Relaxed structures: Fm-3m SrTe(100) on Fm-3m RbBr(100)

1 cell of SrTe(100) on 1 of RbBr(100), with [01-1] along [011]; the film is strained by +2.6% and +2.6% in the plane and −0.6% along its normal. The learned potential PET-MAD placed the film on the substrate, for up to three pairs of terminations. DFT then relaxed up to 6 Å on each side of the interface, with the rest of the substrate held and the rest of the film rigid, and the same atoms of each slab alone.

The interface (6 Br, 6 Rb, 6 Sr and 6 Te atoms), relaxed in r2SCAN+rVV10:
24
Lattice="4.8483 0 0 0 4.8483 0 0 0 50.4" pbc="T T F"
Rb 2.424 2.425 6.65
Br 4.847 4.847 6.65
Rb 0.011 0.009 10.064
Br 2.419 2.424 10.072
Br 0 0 13.504
Rb 2.424 2.424 13.504
Rb 0 0 16.932
Br 2.424 2.424 16.932
Br 4.818 0.009 20.33
Rb 2.394 2.433 20.388
Rb 4.776 0.022 23.719
Br 2.351 2.448 23.912
Te 4.763 0.036 27.196
Sr 2.339 2.459 27.179
Sr 4.759 0.04 30.494
Te 2.335 2.464 30.488
Te 4.759 0.041 33.805
Sr 2.335 2.465 33.805
Sr 4.759 0.041 37.123
Te 2.335 2.465 37.123
Te 4.761 0.043 40.409
Sr 2.344 2.47 40.45
Sr 4.766 0.042 43.643
Te 2.339 2.467 43.764

The slab of Fm-3m RbBr(100) alone (6 Br and 6 Rb atoms), relaxed in r2SCAN+rVV10:
12
Lattice="4.8483 0 0 0 4.8483 0 0 0 30.24" pbc="T T F"
Rb 2.424 2.425 6.551
Br 4.847 4.847 6.55
Rb 0.011 0.009 9.965
Br 2.419 2.424 9.973
Br 0 0 13.405
Rb 2.424 2.424 13.405
Rb 0 0 16.833
Br 2.424 2.424 16.833
Br 0 0 20.265
Rb 2.425 2.423 20.267
Br 2.424 2.422 23.69
Rb 0 4.846 23.69

The strained slab of Fm-3m SrTe(100) alone (6 Sr and 6 Te atoms), relaxed in r2SCAN+rVV10:
12
Lattice="4.8483 0 0 0 4.8483 0 0 0 30.24" pbc="T T F"
Te 4.751 0.054 6.821
Sr 2.329 2.477 6.941
Sr 4.75 0.053 10.134
Te 2.323 2.479 10.174
Te 4.747 0.052 13.46
Sr 2.323 2.477 13.46
Sr 4.747 0.052 16.778
Te 2.323 2.477 16.778
Te 4.749 0.055 20.065
Sr 2.332 2.482 20.105
Sr 4.754 0.054 23.298
Te 2.327 2.479 23.419
